Relaxed structures from a DFT study of an O vacancy near the interface of amorphous HfO2 on amorphous In2O3

They can include metastable forms and reference structures, such as a clean host or a free molecule. Learned potentials proposed many of the starting structures, and made any amorphous part.

A reaction's end (H2Hf40In52O157, charge +2), relaxed in r2SCAN:
251
Lattice="11 0 0 0 11 0 0 0 26.2338" pbc="T T T"
O 7.764 3.727 0.023
O 9.546 7.102 0.217
Hf 7.684 8.109 0.185
O 5.841 9.382 0.326
O 0.033 4.581 0.447
Hf 5.794 5.339 0.356
In 1.894 5.637 0.423
O 4.034 6.285 0.508
In 9.819 0.238 0.606
O 1.05 0.824 0.596
O 7.72 0.884 0.746
O 2.75 3.636 1.017
O 2.708 9.662 1.117
In 4.167 8.215 1.2
In 5.734 0.288 1.418
In 0.785 2.907 1.447
O 3.778 1.209 1.62
O 6.758 6.94 1.59
O 8.708 9.296 1.632
In 10.76 8.207 1.712
O 9.903 2.007 1.856
O 1.607 7.196 2.013
In 7.918 2.864 2.07
O 5.643 4.511 2.173
In 2.112 0.115 2.486
O 6.11 1.959 2.668
In 4.207 2.998 2.713
O 1.092 4.696 2.968
O 0.165 10.161 3.065
O 8.327 4.659 3.218
O 4.407 7.449 3.225
O 1.365 1.898 3.344
In 7.588 9.216 3.325
O 5.703 10.156 3.301
In 6.536 5.929 3.455
In 2.583 6.242 3.59
In 10.283 1.367 3.844
In 10.273 5.312 3.75
O 10.273 7.491 3.795
O 8.267 1.896 4.072
O 3.517 4.419 4.232
O 7.269 7.579 4.451
O 2.619 10.354 4.55
In 6.381 0.897 4.583
In 0.794 8.911 4.644
O 4.333 1.934 4.654
O 10.409 3.344 4.749
In 1.55 3.529 4.776
In 4.332 8.957 4.754
O 8.021 10.377 4.984
O 2.422 7.731 5.121
In 8.312 3.593 5.409
O 6.428 5.035 5.424
O 1.152 5.475 5.646
In 8.965 7.524 5.664
H 0.446 0.117 5.821
O 10.637 0.642 5.803
In 4.859 3.669 5.818
O 9.26 5.509 5.757
In 3.245 0.787 6.088
O 6.709 2.399 6.177
O 5.173 10.682 6.158
O 10.506 8.874 6.378
O 1.77 2.347 6.494
O 4.705 7.902 6.573
In 9.024 10.432 6.752
In 2.645 6.565 6.933
In 10.713 5.007 7.196
In 6.046 6.329 7.154
O 7.655 7.949 7.226
O 4.228 5.141 7.255
O 4.225 2.297 7.427
O 9.541 3.139 7.422
H 2.291 10.882 7.577
In 0.162 1.794 7.732
In 6.033 1.348 7.83
In 5.758 9.311 7.86
O 7.461 10.789 8.125
O 1.627 4.931 8.168
O 10.19 6.643 8.441
O 10.297 10.986 8.379
O 1.811 7.619 8.502
In 3.02 3.515 8.575
O 7.299 5.176 8.61
In 0.227 8.91 8.63
O 4.721 10.918 8.957
O 5.942 7.621 9.103
In 8.235 7.158 9.157
O 1.535 2.045 9.377
In 8.641 3.491 9.361
In 2.673 0.214 9.584
O 6.603 2.4 9.558
O 9.456 8.879 9.749
O 10.535 4.249 9.768
In 0.881 5.982 9.808
In 8.641 10.819 10.044
O 4.027 4.113 10.243
In 6.006 4.495 10.181
O 1.359 9.826 10.306
O 9.322 1.801 10.582
In 5.593 0.803 10.796
O 6.643 9.98 10.849
In 0.349 2.868 11.117
O 7.88 7.288 11.237
O 3.508 7.393 11.245
In 5.627 7.983 11.171
O 3.612 1 11.291
O 7.831 4.272 11.271
O 0.401 7.155 11.438
O 1.636 4.759 11.521
O 5.707 5.88 11.742
In 9.634 8.269 11.879
In 1.948 8.587 11.902
In 3.636 5.407 12.016
O 8.978 10.3 12.102
In 8.264 2.599 12.422
O 6.691 1.234 12.458
O 1.052 1.703 12.77
O 10.197 3.7 12.803
In 7.637 5.837 12.788
In 3.112 2.155 12.953
In 0.199 5.529 13.004
O 4.409 3.698 13.135
O 5.793 8.658 13.184
In 7.08 10.283 13.183
O 0.182 9.031 13.3
O 9.467 6.779 13.451
O 3.109 9.081 13.549
In 10.204 10.823 13.687
O 9.253 1.63 14.014
O 7.187 3.54 14.144
O 3.96 6.105 14.174
O 1.488 4.098 14.26
O 3.673 1.011 14.577
Hf 0.141 2.682 14.571
O 6.668 6.056 14.607
Hf 4.511 8.125 14.745
O 8.779 9.382 14.659
Hf 5.363 4.345 14.826
O 0.782 6.526 14.769
In 2.234 10.468 14.792
O 6.877 0.377 15.121
O 0.5 0.585 15.15
Hf 10.443 8.016 15.192
Hf 2.412 5.55 15.544
Hf 7.923 2.255 15.606
O 9.668 3.669 15.624
O 1.179 8.908 15.725
O 6.204 8.485 15.824
O 3.556 3.883 15.925
O 3.848 9.787 16.076
Hf 4.909 0.653 16.196
O 5.882 2.642 16.239
O 9.197 6.562 16.277
O 3.336 7.233 16.344
Hf 7.12 6.863 16.473
Hf 8.041 10.1 16.498
O 9.121 0.852 16.562
O 0.882 2.489 16.586
O 5.666 5.383 16.729
O 10.011 9.383 16.898
Hf 9.385 4.756 17.275
Hf 0.072 0.82 17.411
O 1.718 5.095 17.381
Hf 2.253 8.578 17.38
O 8.025 3.256 17.462
O 6.237 10.763 17.481
O 3.63 1.202 17.614
Hf 2.549 3.16 17.651
O 7.814 8.4 17.774
O 1.48 10.458 17.895
Hf 6.226 4.007 18.012
O 0.64 7.52 18.098
O 7.637 5.633 18.245
O 4.381 3.464 18.555
O 10.589 4.481 18.787
Hf 9.907 8.65 18.813
O 8.464 10.417 18.816
O 1.469 1.719 18.949
O 10.05 1.601 19.042
Hf 6.555 9.71 19.131
O 3.152 9.091 19.19
O 5.819 7.872 19.345
Hf 2.901 0.197 19.368
Hf 1.191 5.859 19.351
O 2.109 3.927 19.645
O 3.13 6.297 19.557
O 9.047 7.214 19.896
O 4.945 10.763 19.9
Hf 0.212 2.965 20.136
O 6.121 4.483 20.083
Hf 7.135 6.423 20.191
O 10.485 9.935 20.245
Hf 8.926 0.624 20.436
Hf 4.073 3.704 20.524
Hf 4.013 7.705 20.475
O 7.189 1.822 20.601
O 0.495 7.448 20.617
O 3.651 1.734 20.787
O 7.165 10.268 21.069
O 0.262 4.932 21.189
O 1.911 10.791 21.208
O 8.41 5.156 21.28
O 9.561 2.513 21.359
Hf 5.598 0.812 21.519
O 5.464 6.671 21.461
Hf 0.841 9.124 21.699
Hf 7.434 3.515 21.838
Hf 9.892 6.543 21.814
O 1.067 2.491 22.004
O 3.173 4.732 21.994
O 7.787 7.616 21.989
O 2.786 8.115 22.016
O 5.354 2.873 22.155
O 9.316 0.143 22.387
O 10.015 8.54 22.614
O 4.255 10.94 22.735
Hf 2.45 1.085 22.822
Hf 8.049 9.568 22.883
Hf 1.303 4.456 23.011
O 6.435 4.811 23.187
O 0.689 6.496 23.177
Hf 10.213 1.819 23.296
Hf 6.426 6.833 23.328
O 8.184 2.815 23.541
O 6.785 0.35 23.559
Hf 4.43 4.405 23.624
O 6.155 8.862 23.643
O 2.985 2.828 23.828
O 1.172 9.07 23.794
O 0.799 0.629 23.851
O 9.271 6.274 23.875
O 4.505 6.465 23.877
O 10.751 3.681 24.032
Hf 2.614 7.337 23.954
O 2.488 5.236 24.522
Hf 5.022 10.32 24.518
Hf 10.481 7.875 24.628
O 8.598 8.997 24.783
O 3.136 0.428 24.859
O 9.333 1.167 25.035
O 3.533 8.893 24.977
Hf 7.402 1.781 25.098
O 6.876 6.567 25.341
In 9.43 4.797 25.376
O 5.029 3.818 25.485
Hf 1.756 10.118 25.536
O 5.477 1.075 25.631
O 1.286 7.389 25.596
In 3.562 2.219 25.883
O 10.858 9.499 26.203

A reaction's end (H2Hf40In52O157, charge +2), relaxed in r2SCAN:
251
Lattice="11 0 0 0 11 0 0 0 26.2338" pbc="T T T"
O 7.799 3.673 0.003
O 10.877 9.514 0.007
Hf 7.715 8.125 0.205
Hf 5.709 5.413 0.345
O 9.541 7.152 0.261
O 5.823 9.427 0.319
O 0 4.587 0.43
In 1.85 5.671 0.494
O 3.98 6.357 0.515
In 9.825 0.251 0.627
O 1.061 0.862 0.577
O 7.731 0.893 0.746
O 2.731 3.673 1.015
O 2.726 9.706 1.105
In 4.181 8.263 1.262
In 5.741 0.329 1.412
In 0.765 2.921 1.421
O 3.801 1.27 1.612
O 6.676 7.046 1.627
O 8.695 9.353 1.646
In 10.754 8.31 1.838
O 9.918 1.994 1.907
O 1.562 7.244 2.025
In 7.95 2.863 2.061
O 5.644 4.559 2.144
In 2.129 0.176 2.449
O 6.138 2 2.661
In 4.22 3.063 2.699
O 1.03 4.776 2.93
O 0.199 10.214 3.087
O 8.296 4.66 3.221
O 1.387 1.965 3.314
O 4.299 7.515 3.284
In 7.539 9.194 3.308
O 5.693 10.203 3.298
In 6.509 5.943 3.457
In 10.21 5.383 3.693
In 2.425 6.424 3.72
O 10.101 7.525 3.774
In 10.335 1.393 3.926
O 8.307 1.923 4.104
O 3.53 4.526 4.189
O 7.13 7.61 4.492
O 2.712 10.52 4.504
In 6.425 0.929 4.57
O 4.398 2.003 4.634
In 1.595 3.633 4.672
O 10.459 3.403 4.831
In 4.316 9.026 4.772
In 0.806 9.475 4.963
O 8.018 10.336 4.986
O 2.299 8.003 5.229
In 8.318 3.63 5.418
O 6.438 5.038 5.428
O 1.252 5.6 5.586
In 8.912 7.607 5.612
O 9.248 5.576 5.74
O 10.775 0.478 5.772
In 4.849 3.713 5.805
In 3.303 0.868 6.061
O 6.747 2.407 6.194
O 5.217 10.708 6.173
O 1.929 2.509 6.397
O 10.425 8.876 6.527
O 4.668 7.913 6.58
In 9.084 10.554 6.715
In 2.683 6.671 6.93
In 10.734 5.093 7.101
In 6.043 6.334 7.142
O 7.612 7.907 7.225
O 4.21 5.174 7.251
In 0.264 1.867 7.399
O 4.279 2.332 7.432
O 9.59 3.182 7.415
H 2.366 10.932 7.514
In 6.059 1.343 7.823
In 5.759 9.31 7.849
O 1.567 4.911 8.121
O 7.545 10.802 8.132
O 10.574 0.079 8.375
In 3.013 3.539 8.521
O 10.202 6.647 8.487
O 7.309 5.156 8.604
O 1.847 7.573 8.576
In 0.194 8.768 8.658
O 4.724 10.938 8.948
In 8.22 7.147 9.143
O 5.923 7.626 9.104
H 10.497 0.391 9.294
O 1.498 2.055 9.255
In 8.672 3.443 9.35
In 2.632 0.229 9.512
O 6.612 2.364 9.575
O 9.407 8.966 9.735
In 0.893 5.904 9.821
O 10.498 4.246 9.887
O 4.024 4.114 10.204
In 6.014 4.461 10.153
In 8.335 10.746 10.2
O 1.339 9.819 10.273
O 9.329 1.659 10.518
In 5.477 0.848 10.818
O 6.464 9.954 10.878
In 0.37 2.806 11.092
O 7.879 7.273 11.214
In 5.574 7.937 11.168
O 3.505 1.041 11.268
O 7.83 4.222 11.264
O 3.484 7.346 11.257
O 0.397 7.131 11.412
O 1.649 4.71 11.533
O 5.711 5.842 11.723
In 9.634 8.226 11.876
In 1.934 8.576 11.874
In 3.646 5.361 12.013
O 8.868 10.201 12.18
O 6.731 1.167 12.39
In 8.274 2.564 12.42
O 1.018 1.647 12.759
O 10.195 3.638 12.806
In 7.634 5.809 12.762
In 3.049 2.165 12.998
In 0.188 5.473 12.986
O 4.421 3.649 13.12
O 5.775 8.573 13.193
In 6.991 10.235 13.242
O 0.165 9.003 13.288
O 9.467 6.728 13.435
O 3.095 9.053 13.529
In 10.145 10.753 13.732
O 9.236 1.578 14.014
O 7.167 3.454 14.136
O 1.501 4.017 14.245
O 3.966 6.053 14.176
O 3.669 0.967 14.566
Hf 0.12 2.627 14.575
O 6.706 5.974 14.605
O 0.781 6.465 14.747
O 8.778 9.294 14.719
Hf 5.368 4.294 14.826
Hf 4.472 8.077 14.753
In 2.215 10.429 14.779
O 6.867 0.327 15.122
O 0.485 0.538 15.147
Hf 10.446 7.957 15.213
Hf 2.407 5.493 15.541
Hf 7.914 2.216 15.616
O 9.654 3.626 15.624
O 1.175 8.859 15.723
O 6.159 8.414 15.825
O 3.555 3.832 15.921
O 3.823 9.748 16.075
Hf 4.892 0.614 16.207
O 5.877 2.595 16.246
O 9.213 6.522 16.285
O 3.313 7.183 16.339
Hf 7.12 6.822 16.465
Hf 8.052 10.063 16.531
O 9.119 0.819 16.561
O 0.877 2.439 16.586
O 5.663 5.344 16.722
O 10.034 9.38 16.938
Hf 9.379 4.716 17.282
Hf 0.069 0.771 17.423
O 1.71 5.05 17.376
Hf 2.258 8.546 17.389
O 8.015 3.219 17.469
O 6.225 10.718 17.479
O 3.626 1.168 17.621
Hf 2.541 3.119 17.659
O 7.812 8.362 17.762
O 1.491 10.422 17.903
Hf 6.221 3.978 18.02
O 0.643 7.482 18.093
O 7.634 5.603 18.245
O 4.377 3.432 18.558
O 10.586 4.45 18.788
Hf 9.929 8.618 18.841
O 8.453 10.385 18.822
O 10.049 1.572 19.04
O 1.469 1.684 18.956
Hf 6.546 9.681 19.144
O 3.164 9.059 19.194
Hf 2.902 0.163 19.387
Hf 1.186 5.83 19.357
O 5.817 7.844 19.358
O 2.108 3.9 19.645
O 3.122 6.278 19.553
O 9.034 7.193 19.905
O 4.948 10.742 19.911
Hf 0.214 2.938 20.142
O 6.114 4.465 20.085
Hf 7.131 6.4 20.205
O 10.485 9.924 20.256
Hf 8.922 0.603 20.438
Hf 4.072 3.676 20.53
Hf 4.008 7.672 20.493
O 7.19 1.806 20.604
O 0.476 7.443 20.605
O 3.647 1.71 20.8
O 7.169 10.247 21.072
O 0.266 4.92 21.183
O 1.913 10.764 21.217
O 8.411 5.138 21.293
O 9.565 2.49 21.355
Hf 5.61 0.788 21.54
O 5.465 6.654 21.483
Hf 0.839 9.103 21.719
Hf 7.434 3.497 21.846
Hf 9.889 6.532 21.831
O 1.074 2.473 22.002
O 3.182 4.728 21.987
O 7.787 7.599 21.998
O 2.773 8.086 22.025
O 5.357 2.858 22.16
O 9.318 0.128 22.389
O 10.009 8.524 22.629
O 4.253 10.921 22.739
Hf 2.467 1.076 22.824
Hf 8.049 9.557 22.892
Hf 1.312 4.452 23.015
O 6.442 4.798 23.202
O 0.678 6.481 23.176
Hf 10.226 1.797 23.294
Hf 6.441 6.822 23.352
O 6.782 0.343 23.541
O 8.205 2.807 23.539
Hf 4.43 4.405 23.624
O 6.16 8.851 23.656
O 2.986 2.83 23.823
O 1.159 9.055 23.808
O 0.814 0.609 23.85
O 9.256 6.275 23.897
O 4.522 6.457 23.913
O 10.758 3.663 24.018
Hf 2.613 7.325 23.98
O 2.487 5.233 24.523
Hf 5.027 10.317 24.538
Hf 10.477 7.873 24.668
O 8.601 9.015 24.797
O 3.148 0.443 24.864
O 9.352 1.153 25.036
O 3.522 8.908 24.958
Hf 7.419 1.781 25.105
In 9.415 4.755 25.34
O 6.888 6.574 25.374
O 5.007 3.857 25.504
Hf 1.757 10.131 25.527
O 5.488 1.105 25.615
O 1.28 7.374 25.597
In 3.553 2.244 25.884

A reaction's end (H2Hf40In52O157, charge +2), relaxed in r2SCAN:
251
Lattice="11 0 0 0 11 0 0 0 26.2338" pbc="T T T"
Hf 7.72 8.145 0.19
Hf 5.652 5.451 0.321
O 9.539 7.146 0.25
O 5.843 9.459 0.29
O 0.012 4.582 0.429
In 1.844 5.685 0.482
O 3.944 6.404 0.516
In 9.86 0.252 0.624
O 1.084 0.856 0.577
O 7.759 0.871 0.741
O 2.739 3.682 1.01
O 2.766 9.668 1.11
In 4.281 8.275 1.327
In 5.749 0.351 1.391
In 0.782 2.93 1.455
O 3.799 1.268 1.602
O 6.583 7.135 1.624
O 8.691 9.322 1.658
In 10.736 8.285 1.822
O 9.944 1.983 1.923
In 7.982 2.869 2.044
O 1.52 7.2 2.04
O 5.619 4.607 2.123
In 2.128 0.151 2.429
O 6.149 2.034 2.61
In 4.213 3.094 2.652
O 1.027 4.724 2.956
O 0.198 10.181 3.022
O 8.303 4.689 3.179
O 1.415 1.935 3.343
O 4.29 7.499 3.331
In 7.508 9.207 3.306
O 5.653 10.208 3.276
In 6.52 5.958 3.435
In 10.22 5.364 3.71
In 2.414 6.387 3.72
O 10.145 7.522 3.811
In 10.336 1.374 3.945
O 8.299 1.942 4.087
O 3.492 4.508 4.204
In 6.42 0.959 4.535
O 7.15 7.61 4.482
O 2.662 10.484 4.515
O 4.437 2.061 4.555
In 1.565 3.586 4.729
O 10.441 3.37 4.823
In 4.273 9.02 4.804
In 0.708 9.364 4.889
O 7.933 10.383 4.97
O 2.26 7.956 5.224
In 8.307 3.608 5.43
O 6.444 5.075 5.415
O 1.218 5.537 5.616
In 8.895 7.526 5.636
O 10.763 0.369 5.728
O 9.253 5.512 5.746
In 4.861 3.765 5.782
In 3.302 0.953 5.875
O 6.703 2.421 6.183
O 5.093 10.752 6.185
O 1.79 2.318 6.443
O 10.381 8.795 6.49
O 4.622 7.973 6.632
In 9.016 10.481 6.695
In 2.627 6.642 6.944
In 10.714 5.003 7.144
In 6.006 6.375 7.143
O 4.201 5.201 7.231
O 7.593 7.877 7.234
O 4.207 2.353 7.343
H 1.988 10.31 7.312
O 9.557 3.12 7.423
In 0.124 1.66 7.522
H 2.361 9.695 7.546
In 5.967 1.349 7.804
In 5.681 9.348 7.948
O 1.589 4.909 8.137
O 7.388 10.776 8.085
O 10.231 10.965 8.397
In 2.964 3.475 8.54
O 10.167 6.588 8.472
O 1.77 7.619 8.548
O 7.273 5.144 8.603
In 0.105 8.818 8.638
O 4.513 10.975 8.994
O 5.881 7.616 9.117
In 8.19 7.109 9.153
O 1.488 1.963 9.282
In 8.631 3.468 9.349
O 6.55 2.369 9.55
O 10.504 4.228 9.833
In 0.86 5.924 9.81
O 9.37 8.847 9.762
In 2.583 0.27 9.928
In 8.566 10.802 10.021
O 3.987 4.104 10.19
In 5.973 4.468 10.155
O 1.285 9.785 10.345
O 9.267 1.775 10.592
In 5.54 0.845 10.829
O 6.563 10.004 10.764
In 0.287 2.797 11.102
O 7.83 7.267 11.236
O 3.475 7.366 11.249
In 5.595 7.97 11.175
O 7.796 4.24 11.266
O 0.355 7.109 11.427
O 3.604 1.117 11.479
O 1.625 4.711 11.528
O 5.678 5.857 11.715
In 9.588 8.234 11.877
In 1.904 8.517 11.929
In 3.624 5.376 12
O 8.934 10.265 12.086
In 8.239 2.58 12.431
O 6.688 1.2 12.472
O 0.958 1.594 12.736
O 10.181 3.659 12.826
In 7.601 5.807 12.775
In 0.163 5.484 12.975
In 2.978 2.283 13.132
O 4.439 3.696 13.132
O 5.779 8.661 13.17
In 7.076 10.271 13.212
O 0.157 8.984 13.289
O 9.437 6.743 13.441
O 3.095 9.061 13.544
In 10.229 10.818 13.61
O 9.227 1.59 14.02
O 7.195 3.528 14.16
O 1.557 3.946 14.21
O 3.933 6.09 14.159
O 3.615 1.02 14.639
Hf 0.095 2.631 14.588
O 6.636 6.049 14.593
Hf 4.504 8.097 14.739
O 8.786 9.366 14.654
Hf 5.369 4.327 14.831
O 0.751 6.425 14.753
In 2.224 10.436 14.807
O 6.869 0.356 15.134
O 0.477 0.544 15.144
Hf 10.43 7.986 15.181
Hf 2.41 5.514 15.536
Hf 7.913 2.225 15.619
O 9.669 3.644 15.636
O 1.182 8.838 15.708
O 6.2 8.462 15.81
O 3.562 3.859 15.919
O 3.848 9.752 16.072
Hf 4.904 0.629 16.209
O 5.881 2.617 16.245
O 9.189 6.535 16.267
O 3.331 7.19 16.338
Hf 7.117 6.845 16.471
Hf 8.051 10.075 16.5
O 9.121 0.832 16.571
O 0.884 2.452 16.583
O 5.673 5.364 16.732
O 10.015 9.342 16.892
Hf 9.38 4.739 17.288
Hf 0.075 0.79 17.417
O 1.722 5.063 17.375
Hf 2.257 8.542 17.384
O 8.025 3.234 17.47
O 6.239 10.735 17.486
O 3.648 1.179 17.638
Hf 2.551 3.131 17.658
O 7.807 8.376 17.765
O 1.498 10.43 17.868
Hf 6.23 3.992 18.022
O 0.647 7.49 18.103
O 7.641 5.616 18.251
O 4.383 3.455 18.553
O 10.595 4.462 18.787
Hf 9.918 8.625 18.82
O 8.477 10.386 18.809
O 1.476 1.688 18.948
O 10.057 1.582 19.036
Hf 6.563 9.681 19.133
O 3.152 9.058 19.192
Hf 2.912 0.164 19.377
Hf 1.198 5.837 19.362
O 5.824 7.843 19.356
O 2.117 3.902 19.642
O 3.136 6.277 19.559
O 9.049 7.197 19.897
O 4.952 10.721 19.913
Hf 0.222 2.943 20.139
O 6.122 4.471 20.088
Hf 7.139 6.406 20.21
O 10.503 9.918 20.237
Hf 8.933 0.606 20.429
Hf 4.081 3.68 20.527
Hf 4.021 7.679 20.491
O 7.199 1.806 20.592
O 0.497 7.431 20.622
O 3.665 1.711 20.78
O 7.185 10.248 21.059
O 0.277 4.918 21.185
O 1.925 10.767 21.21
O 9.574 2.493 21.349
O 8.421 5.138 21.288
Hf 5.617 0.786 21.528
O 5.475 6.661 21.495
Hf 0.85 9.105 21.71
Hf 7.447 3.492 21.839
Hf 9.9 6.532 21.828
O 1.086 2.474 21.997
O 3.193 4.729 21.99
O 7.799 7.6 21.989
O 2.788 8.08 22.026
O 5.367 2.857 22.153
O 9.333 0.126 22.375
O 10.02 8.527 22.622
O 4.264 10.928 22.732
Hf 2.472 1.069 22.821
Hf 8.056 9.561 22.881
Hf 1.319 4.451 23.017
O 6.46 4.787 23.203
O 0.674 6.474 23.191
Hf 10.239 1.793 23.287
Hf 6.472 6.811 23.358
O 6.796 0.329 23.527
O 8.214 2.788 23.526
Hf 4.445 4.395 23.618
O 6.176 8.839 23.655
O 0.823 0.605 23.839
O 2.995 2.825 23.822
O 1.171 9.052 23.797
O 9.245 6.28 23.888
O 4.553 6.44 23.944
O 10.763 3.663 24.013
Hf 2.635 7.322 23.978
O 2.495 5.234 24.522
Hf 5.043 10.317 24.528
Hf 10.488 7.877 24.655
O 8.61 9.02 24.79
O 3.155 0.428 24.865
O 3.541 8.908 24.926
O 9.376 1.141 25.027
Hf 7.446 1.772 25.104
In 9.427 4.761 25.337
O 6.907 6.565 25.39
O 4.996 3.868 25.511
Hf 1.787 10.093 25.534
O 5.501 1.121 25.595
O 1.296 7.399 25.592
In 3.547 2.234 25.875
O 7.84 3.638 26.217
O 10.887 9.507 26.229

A reaction's end (H2Hf40In52O157, charge +2), relaxed in r2SCAN:
251
Lattice="11 0 0 0 11 0 0 0 26.2338" pbc="T T T"
Hf 7.717 8.177 0.195
O 5.846 9.482 0.246
Hf 5.644 5.447 0.334
In 1.871 5.652 0.413
O 9.531 7.181 0.365
O 3.93 6.412 0.532
In 9.832 0.295 0.564
O 1.106 0.84 0.583
O 10.838 4.655 0.571
O 7.733 0.969 0.699
O 2.668 3.687 0.986
O 2.704 9.581 1.152
In 4.354 8.291 1.333
In 5.786 0.348 1.389
In 0.782 2.899 1.537
O 3.812 1.272 1.584
O 6.563 7.195 1.649
O 8.659 9.504 1.556
In 10.741 8.526 1.815
O 9.943 1.952 1.902
In 7.964 2.867 2.015
O 5.608 4.599 2.13
O 1.12 6.933 2.123
In 2.19 0.143 2.459
In 10.19 5.673 2.462
O 6.142 2.015 2.639
In 4.218 3.049 2.702
O 8.373 4.768 2.907
O 0.825 4.54 3.076
O 0.261 10.171 3.08
O 5.758 10.134 3.208
O 4.142 7.48 3.277
In 7.651 9.108 3.308
O 1.4 1.874 3.375
In 6.607 5.923 3.417
O 9.665 7.569 3.461
In 2.319 6.319 3.774
In 10.307 1.246 3.921
O 8.34 2.032 4.019
O 3.458 4.433 4.167
In 6.474 0.908 4.525
O 7.015 7.61 4.541
O 2.786 10.486 4.498
O 4.435 1.958 4.615
In 4.377 8.977 4.747
In 1.51 3.542 4.796
O 8.115 10.438 4.858
In 0.888 9.481 5.008
O 2.288 7.962 5.213
O 10.559 2.905 5.314
O 6.502 5.005 5.37
In 8.461 3.565 5.484
In 8.945 7.382 5.496
O 10.844 0.224 5.678
In 4.927 3.683 5.726
O 9.311 5.423 5.742
O 1.392 5.521 5.693
In 3.361 0.833 6.072
O 6.812 2.365 6.142
O 5.248 10.641 6.1
O 10.44 8.66 6.408
O 1.961 2.408 6.585
O 4.678 7.876 6.579
In 9.078 10.31 6.682
In 2.741 6.712 6.932
In 10.769 5.067 7.127
In 6.108 6.325 7.095
In 0.053 1.758 7.2
O 4.249 5.155 7.179
O 7.699 7.877 7.159
O 4.383 2.314 7.391
H 2.412 10.852 7.545
O 9.53 3.216 7.585
In 6.168 1.352 7.814
In 5.804 9.306 7.822
O 7.511 10.729 8.071
O 10.298 0.015 8.316
O 1.511 4.769 8.254
In 3.145 3.628 8.352
O 10.227 6.612 8.492
O 7.277 5.171 8.621
O 1.836 7.544 8.562
In 0.199 8.8 8.605
O 4.782 10.915 8.91
In 8.248 7.133 9.129
O 5.975 7.638 9.072
O 1.127 1.696 9.43
In 2.728 0.118 9.494
H 0.434 0.998 9.487
In 8.679 3.511 9.454
O 6.629 2.371 9.582
O 9.454 8.872 9.741
In 0.886 5.918 9.858
In 8.655 10.814 10.014
O 10.439 4.369 10.105
O 3.991 4.106 10.156
In 5.987 4.462 10.167
O 1.365 9.788 10.254
O 9.303 1.775 10.664
In 5.59 0.798 10.776
O 6.647 9.981 10.839
In 5.639 7.978 11.139
O 3.581 1.032 11.188
In 0.296 2.868 11.211
O 7.888 7.271 11.217
O 3.523 7.396 11.237
O 7.766 4.229 11.328
O 0.42 7.143 11.462
O 1.668 4.726 11.593
O 5.695 5.874 11.707
In 9.641 8.255 11.868
In 1.952 8.58 11.883
In 3.644 5.403 12.008
O 8.975 10.282 12.095
O 6.622 1.21 12.487
In 8.217 2.559 12.47
O 1.056 1.684 12.804
In 7.63 5.84 12.768
In 3.125 2.127 12.918
O 10.165 3.686 12.914
In 0.185 5.512 13.017
O 4.416 3.679 13.117
O 5.797 8.628 13.17
In 7.073 10.263 13.17
O 0.19 9.032 13.303
O 9.462 6.781 13.453
O 3.11 9.075 13.537
In 10.194 10.81 13.689
O 9.236 1.598 14.046
O 7.169 3.485 14.19
O 3.961 6.085 14.173
O 1.476 4.08 14.305
O 3.678 0.991 14.557
Hf 0.133 2.667 14.603
O 6.673 6.018 14.594
Hf 4.508 8.106 14.729
O 8.774 9.363 14.659
Hf 5.362 4.313 14.826
O 0.784 6.513 14.778
In 2.225 10.454 14.782
O 6.874 0.353 15.133
O 0.492 0.564 15.173
Hf 10.444 8 15.186
Hf 2.414 5.532 15.547
Hf 7.922 2.225 15.65
O 9.657 3.63 15.679
O 1.181 8.893 15.732
O 6.201 8.454 15.812
O 3.563 3.861 15.933
O 3.842 9.772 16.071
Hf 4.91 0.633 16.188
O 5.88 2.614 16.277
O 9.199 6.536 16.283
O 3.344 7.219 16.343
Hf 7.122 6.838 16.461
Hf 8.039 10.07 16.494
O 9.123 0.816 16.587
O 0.888 2.474 16.613
O 5.674 5.36 16.724
O 10.007 9.341 16.896
Hf 9.378 4.741 17.304
Hf 0.082 0.8 17.415
O 1.742 5.085 17.399
Hf 2.269 8.569 17.376
O 8.023 3.232 17.512
O 6.231 10.733 17.479
O 3.632 1.185 17.614
Hf 2.559 3.144 17.656
O 7.802 8.376 17.776
O 1.484 10.438 17.913
Hf 6.225 3.994 18.022
O 0.661 7.51 18.123
O 7.63 5.625 18.258
O 4.386 3.446 18.573
O 10.603 4.479 18.804
Hf 9.913 8.632 18.813
O 8.472 10.392 18.815
O 10.062 1.589 19.042
O 1.484 1.703 18.966
Hf 6.559 9.692 19.128
O 3.17 9.067 19.199
Hf 2.915 0.181 19.369
Hf 1.209 5.851 19.362
O 5.826 7.855 19.376
O 3.154 6.267 19.594
O 2.118 3.916 19.66
O 9.063 7.195 19.904
O 4.958 10.757 19.903
Hf 0.226 2.954 20.134
O 6.124 4.481 20.102
Hf 7.142 6.415 20.207
O 10.49 9.914 20.252
Hf 8.937 0.609 20.424
Hf 4.074 3.703 20.532
Hf 4.025 7.691 20.5
O 7.206 1.817 20.604
O 0.513 7.434 20.649
O 3.662 1.732 20.8
O 7.182 10.253 21.062
O 0.272 4.924 21.21
O 1.926 10.774 21.21
O 8.424 5.15 21.297
O 9.579 2.501 21.356
Hf 5.618 0.803 21.521
O 5.481 6.669 21.508
Hf 0.849 9.119 21.718
Hf 7.45 3.509 21.836
Hf 9.908 6.543 21.826
O 1.083 2.487 22.005
O 3.191 4.747 22.014
O 7.811 7.603 22.002
O 2.794 8.094 22.042
O 5.373 2.874 22.171
O 9.336 0.132 22.374
O 10.028 8.528 22.642
O 4.265 10.934 22.722
Hf 2.48 1.076 22.809
Hf 8.062 9.562 22.87
Hf 1.328 4.453 23.014
O 6.465 4.801 23.225
O 0.675 6.475 23.22
Hf 10.255 1.791 23.268
Hf 6.466 6.829 23.366
O 6.798 0.361 23.513
O 8.259 2.877 23.547
Hf 4.456 4.399 23.622
O 6.177 8.861 23.639
O 0.825 0.597 23.818
O 2.998 2.831 23.821
O 1.172 9.038 23.816
O 9.255 6.272 23.915
O 4.546 6.447 23.949
Hf 2.639 7.337 23.98
O 10.832 3.63 24.093
O 2.488 5.238 24.541
Hf 5.04 10.331 24.518
Hf 10.495 7.864 24.669
O 8.608 8.986 24.781
O 3.151 0.429 24.859
O 3.545 8.917 24.935
O 9.344 1.148 24.983
Hf 7.41 1.794 25.063
In 9.357 4.661 25.237
O 6.887 6.589 25.409
O 4.96 3.883 25.528
Hf 1.8 10.098 25.544
O 5.481 1.134 25.579
O 1.299 7.399 25.629
In 3.525 2.236 25.874
O 7.77 3.663 26.187
O 10.873 9.546 26.17
